Relaxed structures: BiOCl on ZrS2

In the stack, the two sheets are strained by up to about 3% to share a cell.

The stack (Bi24Cl24O24S30Zr15), relaxed in r2SCAN+rVV10:
117
Lattice="10.9617 0 0 -5.4809 16.131 0 0 0 25.4637" pbc="T T F"
S 1.828 1.083 7.008
S 5.478 1.085 7.005
S 9.138 1.086 7.004
S 0.002 4.31 7.006
S 3.653 4.309 7.006
S 7.308 4.314 7.005
S -1.827 7.538 7.007
S 1.827 7.533 7.004
S 5.481 7.538 7.006
S -3.653 10.764 7.008
S -0.002 10.762 7.005
S 3.657 10.761 7.004
S -1.829 13.989 7.008
S 1.827 13.989 7.002
S 5.484 13.989 7.007
Zr -0.001 0.001 8.443
Zr 3.655 0 8.444
Zr 7.308 0 8.437
Zr 1.827 3.226 8.444
Zr 5.481 3.227 8.441
Zr 9.135 3.227 8.44
Zr 0.001 6.452 8.442
Zr 3.654 6.452 8.442
Zr 7.308 6.452 8.442
Zr -1.826 9.678 8.444
Zr 1.827 9.676 8.439
Zr 5.48 9.678 8.443
Zr -3.654 12.905 8.445
Zr 0.001 12.904 8.44
Zr 3.654 12.904 8.438
S -0.003 2.143 9.884
S 3.656 2.142 9.887
S 7.309 2.149 9.861
S 1.827 5.364 9.882
S 5.482 5.372 9.879
S 9.133 5.374 9.877
S 0.004 8.592 9.878
S 3.651 8.591 9.875
S 7.308 8.601 9.884
S -1.824 11.824 9.887
S 1.829 11.817 9.859
S 5.477 11.822 9.884
S -3.655 15.049 9.892
S 0.007 15.048 9.871
S 3.648 15.049 9.864
Cl 1.682 1.513 13.135
Cl -1.056 4.197 13.14
Cl 4.416 4.2 13.137
Cl 1.68 6.901 13.137
Cl 7.161 6.886 13.136
Cl -1.065 9.585 13.14
Cl 4.426 9.588 13.144
Cl -3.798 12.269 13.138
Cl -1.071 14.955 13.149
Cl 7.158 1.504 13.158
Cl 1.677 12.277 13.162
Cl 4.431 14.955 13.155
Bi 4.418 1.515 14.528
Bi 9.904 1.515 14.529
Bi 1.68 4.202 14.527
Bi 7.161 4.205 14.53
Bi -1.061 6.892 14.528
Bi 4.421 6.891 14.528
Bi 1.68 9.579 14.53
Bi 7.161 9.581 14.527
Bi -1.063 12.268 14.528
Bi 4.423 12.268 14.529
Bi -3.8 14.957 14.526
Bi 1.679 14.957 14.532
O 0.311 0.171 15.803
O 3.05 0.171 15.803
O 5.79 0.17 15.803
O 8.532 0.17 15.803
O 0.311 2.859 15.802
O 3.05 2.859 15.802
O 5.79 2.859 15.802
O 8.532 2.859 15.802
O 0.31 5.547 15.801
O 3.051 5.548 15.801
O 5.791 5.547 15.801
O 8.531 5.547 15.801
O -2.43 8.235 15.801
O 0.31 8.235 15.801
O 3.05 8.236 15.801
O 5.791 8.235 15.801
O -2.431 10.924 15.802
O 0.309 10.923 15.803
O 3.051 10.923 15.803
O 5.792 10.924 15.802
O -2.431 13.612 15.803
O 0.309 13.613 15.803
O 3.051 13.613 15.803
O 5.792 13.612 15.803
Bi 1.68 1.513 17.076
Bi 7.161 1.514 17.075
Bi -1.06 4.203 17.075
Bi 4.42 4.202 17.076
Bi 1.68 6.891 17.076
Bi 7.161 6.893 17.076
Bi -1.06 9.581 17.076
Bi 4.421 9.581 17.075
Bi -3.801 12.27 17.076
Bi 1.68 12.269 17.075
Bi -1.061 14.957 17.075
Bi 4.421 14.957 17.075
Cl 4.42 1.513 18.468
Cl 9.901 1.513 18.468
Cl 1.68 4.201 18.467
Cl 7.161 4.201 18.467
Cl -1.061 6.889 18.467
Cl 4.42 6.889 18.467
Cl 1.68 9.577 18.467
Cl 7.161 9.577 18.467
Cl -1.06 12.266 18.468
Cl 4.42 12.266 18.468
Cl -3.801 14.955 18.468
Cl 1.68 14.955 18.468
